Relaxed point defects in MoTe2 (P63/mmc)

Each is one defect in a periodic cell, named by the atoms that it adds and removes. Nearby atoms may have rearranged, and its site needn't be the most stable one. Unless it was free, the lattice is the bulk crystal's, which may come from another functional.

One Te vacancy (Mo18Te35, charge -1, atomic moments summing to 0.9 μB), loosely relaxed in r2SCAN+rVV10:
53
Lattice="10.6262 0 0 5.3131 9.2026 0 0 0 14.1798" pbc="T T T"
Te 1.781 1.014 1.749
Te 8.849 1.016 1.747
Te 5.315 1.018 1.758
Te 3.543 4.088 1.757
Te 7.081 4.089 1.756
Te 10.627 4.092 1.75
Te 5.313 7.154 1.758
Te 8.859 7.154 1.759
Te 12.4 7.153 1.752
Mo 10.625 2.034 3.53
Mo 3.537 2.037 3.552
Mo 7.084 2.04 3.551
Mo 5.309 5.105 3.555
Mo 8.852 5.104 3.551
Mo 12.394 5.107 3.552
Mo 7.083 8.175 3.551
Mo 10.628 8.169 3.553
Mo 14.163 8.175 3.552
Te 1.763 1.024 5.342
Te 5.316 1.02 5.345
Te 8.866 1.025 5.341
Te 7.086 4.086 5.348
Te 10.627 4.073 5.34
Te 5.314 7.157 5.349
Te 8.856 7.152 5.347
Te 3.539 4.085 5.35
Te 12.402 7.152 5.351
Te 3.463 2.034 8.845
Te 7.172 2.067 8.827
Te 8.875 5.035 8.805
Te 5.309 5.116 8.84
Te 7.051 8.242 8.823
Te 10.628 8.183 8.803
Te 12.312 5.028 8.858
Te 14.213 8.28 8.851
Mo 5.326 1.029 10.599
Mo 3.533 4.089 10.609
Mo 7.106 4.093 10.626
Mo 8.857 7.149 10.599
Mo 5.329 7.185 10.617
Mo 12.388 7.168 10.599
Mo 1.739 1.004 10.705
Mo 8.976 1.15 10.651
Mo 10.533 3.993 10.685
Te 3.557 2.043 12.415
Te 7.11 2.03 12.4
Te 5.303 5.119 12.402
Te 8.861 5.122 12.431
Te 12.359 5.104 12.387
Te 7.107 8.157 12.437
Te 10.632 8.182 12.382
Te 14.158 8.229 12.375
Te 10.663 2.037 12.52

One Mo vacancy (Mo17Te36, charge -4, atomic moments summing to 1.6 μB), relaxed in r2SCAN+rVV10:
53
Lattice="10.6262 0 0 5.3131 9.2026 0 0 0 14.1798" pbc="T T T"
Te 12.373 7.189 1.636
Te 5.358 0.991 1.681
Te 7.057 4.111 1.744
Te 8.923 7.134 1.693
Te 1.802 0.959 1.767
Te 3.455 4.054 1.836
Te 10.59 4.074 1.83
Te 5.314 7.195 1.806
Te 8.974 1.09 1.905
Mo 3.655 1.909 3.54
Mo 6.996 2.077 3.544
Mo 5.305 5.107 3.544
Mo 12.315 5.309 3.55
Mo 7.252 8.095 3.533
Mo 14.015 8.108 3.542
Mo 10.686 8.165 3.544
Mo 8.775 5.183 3.555
Te 8.99 1.101 5.17
Te 1.772 0.984 5.269
Te 3.458 4.051 5.254
Te 10.585 4.113 5.314
Te 5.317 7.2 5.277
Te 5.354 0.992 5.402
Te 7.05 4.11 5.351
Te 8.913 7.155 5.397
Te 12.379 7.201 5.453
Te 3.538 2.042 8.811
Te 7.088 2.044 8.821
Te 10.631 2.046 8.845
Te 5.306 5.116 8.843
Te 8.853 5.111 8.81
Te 12.391 5.108 8.809
Te 7.082 8.179 8.81
Te 14.171 8.19 8.815
Te 10.619 8.182 8.856
Mo 1.803 1.006 10.627
Mo 5.312 1.05 10.633
Mo 8.84 1.018 10.63
Mo 3.523 4.081 10.627
Mo 7.1 4.085 10.627
Mo 10.625 4.123 10.628
Mo 8.83 7.144 10.629
Mo 12.417 7.146 10.624
Mo 5.318 7.182 10.629
Te 3.537 2.043 12.448
Te 7.092 2.044 12.442
Te 10.632 2.047 12.412
Te 5.306 5.112 12.414
Te 8.851 5.108 12.443
Te 12.393 5.109 12.441
Te 7.086 8.181 12.448
Te 10.623 8.175 12.404
Te 14.168 8.186 12.436

One Mo vacancy (Mo17Te36, charge -2, atomic moments summing to 1.8 μB), relaxed in r2SCAN+rVV10:
53
Lattice="10.6262 0 0 5.3131 9.2026 0 0 0 14.1798" pbc="T T T"
Te 5.38 0.998 1.679
Te 7.049 4.108 1.731
Te 8.923 7.152 1.679
Te 12.383 7.196 1.671
Te 1.796 0.933 1.813
Te 3.447 4.049 1.826
Te 10.54 4.125 1.794
Te 5.318 7.17 1.784
Te 9.068 1.145 1.959
Mo 3.659 1.906 3.537
Mo 7.023 2.099 3.544
Mo 5.301 5.101 3.542
Mo 8.745 5.195 3.541
Mo 12.289 5.254 3.544
Mo 7.236 8.057 3.541
Mo 14.087 8.122 3.54
Mo 10.668 8.189 3.54
Te 9.068 1.151 5.12
Te 1.788 0.936 5.258
Te 3.447 4.047 5.256
Te 10.543 4.134 5.303
Te 5.317 7.171 5.299
Te 5.371 0.995 5.402
Te 7.049 4.11 5.354
Te 8.924 7.152 5.403
Te 12.385 7.2 5.412
Te 3.534 2.042 8.826
Te 7.083 2.046 8.834
Te 10.624 2.046 8.833
Te 5.297 5.11 8.833
Te 8.848 5.108 8.83
Te 12.386 5.109 8.825
Te 7.076 8.176 8.828
Te 10.62 8.181 8.848
Te 14.166 8.184 8.831
Mo 1.776 1.021 10.629
Mo 5.31 1.035 10.633
Mo 8.857 1.026 10.63
Mo 3.529 4.086 10.631
Mo 7.077 4.094 10.63
Mo 10.622 4.098 10.632
Mo 5.309 7.159 10.632
Mo 8.843 7.152 10.63
Mo 12.403 7.154 10.63
Te 3.533 2.04 12.437
Te 7.086 2.046 12.428
Te 10.626 2.044 12.427
Te 5.297 5.109 12.428
Te 8.846 5.108 12.431
Te 12.387 5.108 12.436
Te 7.078 8.178 12.433
Te 10.62 8.177 12.415
Te 14.166 8.182 12.429

One Mo vacancy (Mo17Te36, charge -3, atomic moments summing to 0.9 μB), loosely relaxed in r2SCAN+rVV10:
53
Lattice="10.6262 0 0 5.3131 9.2026 0 0 0 14.1798" pbc="T T T"
Te 12.382 7.21 1.63
Te 5.362 0.993 1.654
Te 7.066 4.108 1.742
Te 8.929 7.165 1.683
Te 1.786 0.949 1.805
Te 3.448 4.047 1.843
Te 10.575 4.114 1.811
Te 5.325 7.166 1.786
Te 9.052 1.129 1.997
Mo 3.67 1.888 3.541
Mo 6.976 2.07 3.542
Mo 5.311 5.101 3.541
Mo 8.783 5.206 3.54
Mo 12.305 5.321 3.543
Mo 7.233 8.068 3.542
Mo 14.053 8.078 3.541
Mo 10.697 8.196 3.54
Te 9.051 1.136 5.09
Te 3.449 4.047 5.242
Te 1.776 0.953 5.26
Te 7.066 4.109 5.338
Te 10.574 4.12 5.281
Te 5.324 7.167 5.297
Te 5.362 0.992 5.425
Te 8.931 7.164 5.399
Te 12.386 7.216 5.452
Te 3.531 2.041 8.822
Te 7.081 2.047 8.834
Te 10.623 2.046 8.832
Te 5.294 5.109 8.827
Te 8.845 5.107 8.825
Te 12.383 5.108 8.822
Te 7.073 8.174 8.823
Te 14.169 8.185 8.83
Te 10.612 8.179 8.85
Mo 1.776 1.018 10.628
Mo 5.307 1.036 10.634
Mo 8.854 1.027 10.631
Mo 3.527 4.086 10.63
Mo 7.073 4.095 10.63
Mo 10.618 4.101 10.633
Mo 8.834 7.147 10.632
Mo 5.309 7.155 10.633
Mo 12.402 7.153 10.628
Te 3.53 2.042 12.44
Te 7.086 2.047 12.432
Te 10.624 2.044 12.428
Te 5.294 5.108 12.435
Te 8.842 5.106 12.439
Te 12.385 5.108 12.438
Te 7.075 8.178 12.439
Te 10.616 8.174 12.414
Te 14.166 8.182 12.428

One Mo vacancy (Mo17Te36, charge -1, atomic moments summing to 2.4 μB), relaxed in r2SCAN+rVV10:
53
Lattice="10.6262 0 0 5.3131 9.2026 0 0 0 14.1798" pbc="T T T"
Te 5.345 0.99 1.628
Te 12.374 7.204 1.643
Te 7.088 4.1 1.746
Te 5.326 7.15 1.748
Te 8.92 7.192 1.683
Te 3.484 4.062 1.835
Te 10.589 4.104 1.843
Te 1.75 0.996 1.883
Te 8.966 1.081 2.012
Mo 3.694 1.908 3.54
Mo 6.916 2.062 3.543
Mo 5.341 5.122 3.541
Mo 8.795 5.244 3.54
Mo 12.334 5.301 3.542
Mo 7.181 8.05 3.542
Mo 14.105 8.026 3.539
Mo 10.673 8.22 3.542
Te 8.964 1.084 5.068
Te 1.752 0.994 5.202
Te 3.485 4.062 5.248
Te 10.591 4.101 5.235
Te 7.09 4.1 5.336
Te 5.325 7.149 5.335
Te 8.921 7.19 5.4
Te 12.378 7.205 5.439
Te 5.34 0.989 5.454
Te 3.534 2.044 8.832
Te 7.085 2.046 8.836
Te 10.623 2.044 8.831
Te 5.304 5.108 8.832
Te 8.849 5.11 8.834
Te 12.392 5.107 8.83
Te 7.078 8.179 8.833
Te 14.169 8.182 8.833
Te 10.623 8.182 8.85
Mo 1.77 1.025 10.631
Mo 5.312 1.035 10.633
Mo 8.861 1.027 10.63
Mo 3.538 4.09 10.631
Mo 7.081 4.095 10.632
Mo 10.625 4.093 10.63
Mo 5.313 7.156 10.63
Mo 8.849 7.156 10.631
Mo 12.405 7.154 10.63
Te 3.533 2.044 12.432
Te 7.088 2.046 12.427
Te 10.623 2.044 12.429
Te 5.304 5.109 12.43
Te 8.849 5.109 12.428
Te 12.392 5.107 12.43
Te 7.078 8.179 12.428
Te 10.625 8.177 12.413
Te 14.169 8.181 12.426

One interstitial Te atom (Mo18Te37, charge -2), relaxed in r2SCAN+rVV10:
55
Lattice="10.6262 0 0 5.3131 9.2026 0 0 0 14.1798" pbc="T T T"
Te 5.317 1.074 1.943
Te 10.625 4.078 1.9
Te 8.837 7.179 1.904
Te 12.406 7.179 1.903
Te 1.862 1.091 2.024
Te 8.767 1.089 2.023
Te 3.574 4.094 1.955
Te 7.061 4.091 1.95
Te 5.313 7.058 2.019
Mo 10.627 2.067 3.742
Mo 8.855 5.114 3.695
Mo 12.384 5.113 3.691
Mo 7.085 8.184 3.735
Mo 10.616 8.201 3.689
Mo 14.15 8.175 3.735
Mo 3.592 2.086 3.81
Mo 7.026 2.097 3.813
Mo 5.323 5.051 3.825
Te 1.776 1.034 5.516
Te 8.849 1.034 5.509
Te 10.625 4.116 5.49
Te 5.312 7.164 5.514
Te 8.868 7.162 5.478
Te 12.366 7.155 5.476
Te 5.311 1.007 5.554
Te 3.505 4.118 5.555
Te 7.124 4.118 5.564
Te 8.814 5.085 8.61
Te 12.433 5.085 8.618
Te 10.628 8.195 8.618
Te 3.571 2.047 8.697
Te 7.072 2.041 8.695
Te 10.627 2.038 8.659
Te 5.313 5.087 8.683
Te 7.089 8.168 8.664
Te 14.163 8.169 8.657
Mo 10.616 4.152 10.349
Mo 1.788 1.026 10.439
Mo 8.854 1.019 10.438
Mo 5.312 7.136 10.432
Mo 8.912 7.106 10.36
Mo 12.346 7.116 10.363
Mo 5.323 1.002 10.483
Mo 3.554 4.09 10.482
Mo 7.084 4.088 10.478
Te 14.076 8.111 12.149
Te 10.626 2.144 12.155
Te 8.877 5.112 12.223
Te 12.365 5.109 12.219
Te 7.172 8.113 12.151
Te 10.622 8.13 12.229
Te 3.532 2.024 12.268
Te 7.102 2.023 12.268
Te 5.314 5.124 12.273
Te -0.001 0 14.177

One interstitial Te atom (Mo18Te37, charge -1, atomic moments summing to 0.8 μB), relaxed in r2SCAN+rVV10:
55
Lattice="10.6262 0 0 5.3131 9.2026 0 0 0 14.1798" pbc="T T T"
Te 5.324 1.119 1.943
Te 3.579 4.144 1.931
Te 7.067 4.144 1.926
Te 10.63 4.136 1.899
Te 8.847 7.232 1.89
Te 12.41 7.229 1.894
Te 1.884 1.172 2.031
Te 8.763 1.171 2.019
Te 5.319 7.17 2.015
Mo 10.632 2.117 3.74
Mo 8.848 5.173 3.685
Mo 12.404 5.163 3.684
Mo 10.621 8.238 3.685
Mo 7.114 8.259 3.725
Mo 14.138 8.257 3.723
Mo 3.608 2.15 3.806
Mo 7.031 2.157 3.806
Mo 5.327 5.12 3.779
Te 5.32 1.047 5.548
Te 1.791 1.095 5.52
Te 8.85 1.097 5.515
Te 3.532 4.184 5.547
Te 10.63 4.17 5.477
Te 5.318 7.231 5.486
Te 8.871 7.207 5.475
Te 12.377 7.202 5.471
Te 7.109 4.182 5.551
Te 8.83 5.021 8.622
Te 12.407 5.018 8.627
Te 10.618 8.155 8.625
Te 3.561 2.001 8.702
Te 7.067 1.995 8.698
Te 10.621 1.971 8.687
Te 5.309 5.033 8.696
Te 7.089 8.106 8.658
Te 14.147 8.108 8.653
Mo 1.8 0.946 10.45
Mo 8.825 0.943 10.448
Mo 10.612 4.081 10.395
Mo 8.907 7.045 10.367
Mo 5.307 7.085 10.433
Mo 12.331 7.052 10.368
Mo 5.318 0.965 10.488
Mo 3.535 4.039 10.49
Mo 7.091 4.03 10.488
Te 14.055 8.031 12.143
Te 10.62 2.031 12.158
Te 8.872 5.06 12.248
Te 12.36 5.058 12.243
Te 7.176 8.032 12.154
Te 10.614 8.083 12.229
Te 3.529 1.973 12.279
Te 7.091 1.97 12.283
Te 5.309 5.068 12.274
Te 0 0 14.177

One interstitial Mo atom (Mo19Te36, charge +2), relaxed in r2SCAN+rVV10:
55
Lattice="10.6262 0 0 5.3131 9.2026 0 0 0 14.1798" pbc="T T T"
Te 10.627 4.216 1.59
Te 8.96 7.097 1.584
Te 12.32 7.108 1.563
Te 1.815 1.05 1.736
Te 8.822 1.06 1.729
Te 3.536 4.108 1.74
Te 7.102 4.104 1.697
Te 5.327 7.109 1.728
Te 5.324 1.008 1.75
Mo 3.577 2.071 3.525
Mo 7.059 2.096 3.524
Mo 10.631 2.459 3.527
Mo 5.339 5.064 3.526
Mo 8.872 5.125 3.527
Mo 12.353 5.166 3.528
Mo 7.447 7.97 3.524
Mo 13.803 7.963 3.525
Mo 10.649 8.096 3.525
Mo 5.307 9.193 3.525
Te 1.816 1.049 5.314
Te 5.324 1.008 5.301
Te 8.821 1.059 5.319
Te 3.537 4.105 5.314
Te 5.324 7.109 5.325
Te 7.103 4.102 5.353
Te 10.627 4.214 5.465
Te 8.958 7.097 5.469
Te 12.318 7.109 5.489
Te 3.539 2.043 8.826
Te 7.079 2.042 8.828
Te 10.623 2.041 8.832
Te 5.309 5.11 8.826
Te 8.847 5.109 8.841
Te 12.398 5.109 8.84
Te 7.079 8.181 8.83
Te 10.623 8.184 8.841
Te 14.166 8.181 8.833
Mo 1.773 1.026 10.623
Mo 5.313 1.032 10.623
Mo 8.854 1.028 10.625
Mo 3.548 4.088 10.622
Mo 7.077 4.088 10.622
Mo 10.627 4.088 10.623
Mo 5.315 7.157 10.621
Mo 8.852 7.163 10.623
Mo 12.401 7.162 10.623
Te 3.54 2.044 12.419
Te 7.079 2.044 12.419
Te 10.624 2.041 12.415
Te 5.309 5.11 12.415
Te 8.847 5.108 12.404
Te 12.399 5.107 12.405
Te 7.079 8.179 12.413
Te 10.623 8.184 12.406
Te 14.168 8.179 12.413

One interstitial Mo atom (Mo19Te36, charge +1, atomic moments summing to 0.9 μB), relaxed in r2SCAN+rVV10:
55
Lattice="10.6262 0 0 5.3131 9.2026 0 0 0 14.1798" pbc="T T T"
Te 10.634 4.208 1.59
Te 8.961 7.105 1.585
Te 12.305 7.103 1.57
Te 5.325 1.013 1.746
Te 8.818 1.055 1.739
Te 3.537 4.111 1.743
Te 7.12 4.115 1.716
Te 5.321 7.106 1.737
Te 1.814 1.051 1.752
Mo 3.583 2.075 3.526
Mo 7.059 2.097 3.526
Mo 10.621 2.453 3.528
Mo 5.34 5.063 3.528
Mo 8.926 5.153 3.527
Mo 12.33 5.16 3.529
Mo 7.441 7.964 3.526
Mo 13.792 7.957 3.527
Mo 10.634 8.092 3.527
Mo 15.922 9.185 3.527
Te 1.817 1.048 5.3
Te 5.325 1.013 5.306
Te 8.816 1.054 5.313
Te 3.538 4.107 5.315
Te 7.121 4.112 5.337
Te 5.321 7.109 5.318
Te 10.633 4.207 5.467
Te 8.961 7.105 5.469
Te 12.303 7.104 5.485
Te 3.539 2.042 8.823
Te 7.08 2.043 8.825
Te 10.623 2.041 8.829
Te 5.31 5.109 8.824
Te 8.847 5.109 8.839
Te 12.399 5.108 8.837
Te 7.079 8.18 8.828
Te 10.623 8.185 8.839
Te 14.167 8.181 8.83
Mo 1.773 1.026 10.622
Mo 5.313 1.032 10.621
Mo 8.853 1.028 10.623
Mo 3.549 4.086 10.621
Mo 7.078 4.088 10.621
Mo 10.628 4.088 10.621
Mo 5.315 7.156 10.62
Mo 8.853 7.162 10.622
Mo 12.401 7.161 10.622
Te 3.539 2.043 12.419
Te 7.079 2.045 12.418
Te 10.623 2.041 12.414
Te 5.309 5.11 12.415
Te 8.848 5.108 12.404
Te 12.4 5.107 12.404
Te 7.078 8.179 12.413
Te 10.624 8.184 12.406
Te 14.168 8.179 12.412

Te in place of one Mo atom (Mo17Te37, charge +2, atomic moments summing to 1.6 μB), relaxed in r2SCAN+rVV10:
54
Lattice="10.6262 0 0 5.3131 9.2026 0 0 0 14.1798" pbc="T T T"
Te 2.043 0.972 1.61
Te 5.333 1.008 1.629
Te 8.609 1.003 1.643
Te 8.883 7.214 1.715
Te 12.402 7.226 1.664
Te 3.49 4.088 1.779
Te 7.059 4.113 1.76
Te 10.601 4.229 1.808
Te 5.312 7.165 1.755
Mo 3.717 1.974 3.549
Mo 5.28 5.108 3.548
Mo 8.796 5.241 3.534
Mo 12.395 5.296 3.54
Mo 10.675 8.231 3.547
Te 10.674 1.287 3.575
Mo 6.902 2.027 3.551
Mo 7.134 8.183 3.551
Mo 14.109 8.152 3.555
Te 10.601 4.181 5.216
Te 3.486 4.087 5.31
Te 7.066 4.116 5.327
Te 5.314 7.161 5.348
Te 8.89 7.194 5.374
Te 12.398 7.211 5.428
Te 2.06 0.951 5.506
Te 5.334 1.003 5.472
Te 8.596 0.991 5.482
Te 10.628 2.034 8.836
Te 5.31 5.096 8.836
Te 8.861 5.096 8.833
Te 12.388 5.097 8.834
Te 7.083 8.161 8.845
Te 14.176 8.165 8.844
Te 3.543 2.034 8.853
Te 7.089 2.034 8.85
Te 10.628 8.163 8.851
Mo 1.77 1.009 10.633
Mo 5.321 1.014 10.633
Mo 8.868 1.012 10.633
Mo 3.541 4.09 10.632
Mo 7.09 4.088 10.631
Mo 10.628 4.083 10.633
Mo 5.319 7.141 10.632
Mo 8.861 7.14 10.633
Mo 12.406 7.141 10.632
Te 3.54 2.035 12.416
Te 7.089 2.036 12.417
Te 10.627 2.034 12.428
Te 5.311 5.097 12.428
Te 8.859 5.098 12.432
Te 12.39 5.099 12.43
Te 7.083 8.161 12.422
Te 10.63 8.164 12.418
Te 14.175 8.163 12.423

Te in place of one Mo atom (Mo17Te37, charge -2), relaxed in r2SCAN+rVV10:
54
Lattice="10.6262 0 0 5.3131 9.2026 0 0 0 14.1798" pbc="T T T"
Te 2.023 0.964 1.602
Te 8.625 0.955 1.593
Te 5.336 0.998 1.654
Te 10.615 4.177 1.738
Te 12.384 7.17 1.704
Te 3.506 4.08 1.784
Te 7.075 4.102 1.769
Te 5.314 7.175 1.768
Te 8.872 7.155 1.753
Te 10.644 1.462 3.545
Mo 3.705 1.984 3.546
Mo 6.937 2.034 3.541
Mo 5.289 5.119 3.544
Mo 8.839 5.168 3.544
Mo 12.382 5.223 3.543
Mo 7.139 8.204 3.545
Mo 10.65 8.21 3.545
Mo 14.097 8.152 3.548
Te 3.506 4.081 5.305
Te 7.076 4.1 5.316
Te 10.613 4.17 5.347
Te 5.316 7.173 5.325
Te 8.872 7.154 5.335
Te 5.343 0.996 5.435
Te 12.382 7.164 5.387
Te 2.023 0.962 5.485
Te 8.626 0.957 5.497
Te 3.547 2.048 8.849
Te 10.629 2.046 8.84
Te 5.31 5.114 8.825
Te 8.857 5.109 8.831
Te 12.393 5.108 8.833
Te 7.083 8.17 8.842
Te 10.625 8.178 8.842
Te 14.171 8.176 8.839
Te 7.084 2.049 8.851
Mo 1.776 1.021 10.634
Mo 5.317 1.022 10.641
Mo 8.863 1.022 10.635
Mo 3.548 4.1 10.636
Mo 7.081 4.105 10.634
Mo 10.626 4.097 10.639
Mo 5.315 7.149 10.635
Mo 8.859 7.15 10.636
Mo 12.402 7.154 10.633
Te 3.543 2.047 12.426
Te 10.629 2.043 12.433
Te 7.088 2.051 12.426
Te 5.312 5.113 12.445
Te 8.851 5.108 12.441
Te 12.396 5.11 12.437
Te 7.083 8.171 12.427
Te 10.627 8.17 12.431
Te 14.17 8.174 12.426

Te in place of one Mo atom (Mo17Te37, charge +3, atomic moments summing to 0.7 μB), relaxed in r2SCAN+rVV10:
54
Lattice="10.6262 0 0 5.3131 9.2026 0 0 0 14.1798" pbc="T T T"
Te 2.048 0.971 1.632
Te 5.353 1.019 1.592
Te 8.613 1.014 1.66
Te 7.069 4.113 1.735
Te 8.885 7.229 1.7
Te 12.399 7.231 1.663
Te 3.468 4.07 1.783
Te 10.583 4.261 1.78
Te 5.311 7.143 1.771
Mo 5.301 5.046 3.547
Mo 8.762 5.265 3.53
Mo 12.382 5.3 3.533
Mo 10.674 8.253 3.547
Te 10.674 1.297 3.585
Mo 3.783 1.955 3.55
Mo 6.868 2.042 3.553
Mo 7.143 8.17 3.553
Mo 14.097 8.153 3.556
Te 10.582 4.214 5.234
Te 3.461 4.073 5.302
Te 7.079 4.118 5.349
Te 5.31 7.137 5.33
Te 8.897 7.203 5.392
Te 12.394 7.211 5.427
Te 2.073 0.942 5.494
Te 5.353 1.014 5.512
Te 8.597 0.995 5.475
Te 10.628 2.035 8.834
Te 5.31 5.094 8.836
Te 8.861 5.096 8.833
Te 12.388 5.094 8.835
Te 7.08 8.161 8.844
Te 14.176 8.163 8.843
Te 3.541 2.03 8.852
Te 7.091 2.031 8.853
Te 10.629 8.161 8.856
Mo 1.769 1.008 10.632
Mo 5.32 1.017 10.634
Mo 8.872 1.009 10.632
Mo 3.543 4.085 10.632
Mo 7.09 4.087 10.63
Mo 10.626 4.084 10.634
Mo 5.319 7.141 10.632
Mo 8.859 7.139 10.632
Mo 12.409 7.139 10.633
Te 3.538 2.032 12.416
Te 7.093 2.035 12.413
Te 10.627 2.034 12.428
Te 5.31 5.096 12.426
Te 8.858 5.099 12.431
Te 12.39 5.097 12.429
Te 7.081 8.162 12.422
Te 10.629 8.164 12.413
Te 14.177 8.162 12.425

Te in place of one Mo atom (Mo17Te37, charge +1, atomic moments summing to 0.9 μB), relaxed in r2SCAN+rVV10:
54
Lattice="10.6262 0 0 5.3131 9.2026 0 0 0 14.1798" pbc="T T T"
Te 2.026 0.963 1.61
Te 5.33 1.001 1.631
Te 8.626 0.986 1.659
Te 10.609 4.232 1.732
Te 8.873 7.198 1.741
Te 12.402 7.216 1.675
Te 3.485 4.078 1.779
Te 7.079 4.096 1.768
Te 5.308 7.159 1.758
Mo 3.71 1.961 3.546
Mo 5.289 5.098 3.545
Mo 8.836 5.205 3.546
Mo 12.371 5.275 3.524
Mo 10.677 8.237 3.545
Te 10.676 1.405 3.584
Mo 6.906 2.013 3.55
Mo 14.116 8.142 3.558
Mo 7.108 8.198 3.552
Te 3.476 4.075 5.295
Te 7.079 4.099 5.322
Te 10.601 4.191 5.295
Te 5.31 7.151 5.347
Te 8.877 7.193 5.353
Te 12.393 7.187 5.411
Te 2.05 0.945 5.507
Te 5.333 0.996 5.468
Te 8.612 0.965 5.482
Te 7.088 2.037 8.848
Te 10.628 2.041 8.839
Te 5.311 5.102 8.836
Te 8.859 5.104 8.831
Te 12.393 5.104 8.834
Te 7.083 8.166 8.845
Te 10.628 8.165 8.848
Te 14.175 8.169 8.842
Te 3.545 2.039 8.851
Mo 1.774 1.015 10.633
Mo 5.321 1.016 10.631
Mo 8.864 1.015 10.631
Mo 3.542 4.092 10.632
Mo 7.089 4.091 10.63
Mo 10.629 4.093 10.634
Mo 5.318 7.147 10.633
Mo 8.858 7.146 10.633
Mo 12.407 7.148 10.632
Te 3.543 2.039 12.418
Te 7.088 2.039 12.418
Te 10.626 2.04 12.426
Te 5.312 5.102 12.428
Te 8.853 5.105 12.431
Te 12.396 5.107 12.432
Te 7.083 8.169 12.422
Te 10.629 8.167 12.419
Te 14.174 8.171 12.424

Te in place of one Mo atom (Mo17Te37, charge -1, atomic moments summing to 0.8 μB), loosely relaxed in r2SCAN+rVV10:
54
Lattice="10.6262 0 0 5.3131 9.2026 0 0 0 14.1798" pbc="T T T"
Te 2.018 0.957 1.576
Te 8.626 0.955 1.599
Te 5.324 0.996 1.67
Te 12.39 7.174 1.69
Te 3.507 4.085 1.779
Te 7.082 4.105 1.776
Te 10.616 4.173 1.76
Te 5.31 7.176 1.767
Te 8.87 7.171 1.754
Te 10.662 1.417 3.546
Mo 3.666 1.99 3.545
Mo 6.941 2.023 3.544
Mo 5.285 5.122 3.544
Mo 8.86 5.178 3.544
Mo 12.384 5.23 3.542
Mo 14.091 8.146 3.548
Mo 7.129 8.215 3.545
Mo 10.665 8.199 3.545
Te 3.505 4.086 5.309
Te 7.081 4.104 5.311
Te 10.615 4.168 5.325
Te 5.312 7.175 5.326
Te 8.871 7.169 5.335
Te 5.327 0.995 5.419
Te 12.388 7.167 5.4
Te 2.019 0.954 5.513
Te 8.627 0.956 5.494
Te 7.086 2.048 8.849
Te 10.627 2.046 8.842
Te 5.312 5.112 8.831
Te 8.858 5.11 8.832
Te 12.392 5.109 8.834
Te 7.084 8.171 8.846
Te 10.626 8.176 8.843
Te 14.171 8.177 8.842
Te 3.546 2.048 8.851
Mo 1.776 1.022 10.635
Mo 5.32 1.021 10.636
Mo 8.861 1.023 10.635
Mo 3.545 4.1 10.634
Mo 7.086 4.102 10.634
Mo 10.628 4.096 10.638
Mo 5.316 7.151 10.635
Mo 8.861 7.152 10.637
Mo 12.402 7.154 10.633
Te 3.545 2.047 12.422
Te 7.086 2.048 12.424
Te 10.627 2.044 12.432
Te 5.312 5.111 12.438
Te 8.855 5.109 12.439
Te 12.396 5.111 12.435
Te 7.084 8.172 12.425
Te 10.629 8.172 12.429
Te 14.17 8.175 12.426

Mo in place of one Te atom (Mo19Te35, charge +2), relaxed in r2SCAN+rVV10:
54
Lattice="10.6262 0 0 5.3131 9.2026 0 0 0 14.1798" pbc="T T T"
Te 1.788 1.028 1.771
Te 5.319 1.034 1.783
Te 8.847 1.027 1.773
Te 3.543 4.099 1.779
Te 7.088 4.1 1.779
Te 10.632 4.116 1.772
Te 5.315 7.169 1.781
Te 8.858 7.17 1.785
Te 12.403 7.17 1.781
Mo 10.628 2.054 3.542
Mo 3.54 2.052 3.579
Mo 7.087 2.055 3.581
Mo 5.312 5.118 3.575
Mo 8.853 5.117 3.576
Mo 12.398 5.121 3.577
Mo 7.079 8.192 3.578
Mo 10.629 8.187 3.58
Mo 14.169 8.191 3.581
Te 5.318 1.038 5.37
Te 1.752 1.05 5.361
Te 8.887 1.051 5.364
Te 3.544 4.101 5.366
Te 7.088 4.102 5.368
Te 10.631 4.08 5.359
Te 5.317 7.168 5.367
Te 8.855 7.168 5.366
Te 12.405 7.169 5.371
Te 5.303 5.089 8.728
Te 10.629 8.17 8.734
Te 3.495 2.034 8.8
Te 7.139 2.043 8.806
Te 8.865 5.046 8.776
Te 12.381 5.052 8.79
Te 7.036 8.207 8.781
Te 14.211 8.202 8.796
Mo 10.612 1.981 8.948
Mo 10.619 3.882 10.548
Mo 5.317 0.981 10.572
Mo 1.614 1.087 10.576
Mo 9.009 1.086 10.594
Mo 3.584 4.1 10.576
Mo 7.043 4.113 10.576
Mo 5.319 7.088 10.577
Mo 8.883 7.161 10.557
Mo 12.377 7.163 10.567
Te 8.844 5.094 12.347
Te 12.393 5.081 12.342
Te 3.539 2.04 12.355
Te 7.08 2.051 12.359
Te 5.307 5.093 12.423
Te 7.076 8.137 12.359
Te 14.18 8.14 12.363
Te 10.623 8.162 12.377
Te 10.627 2.03 12.591
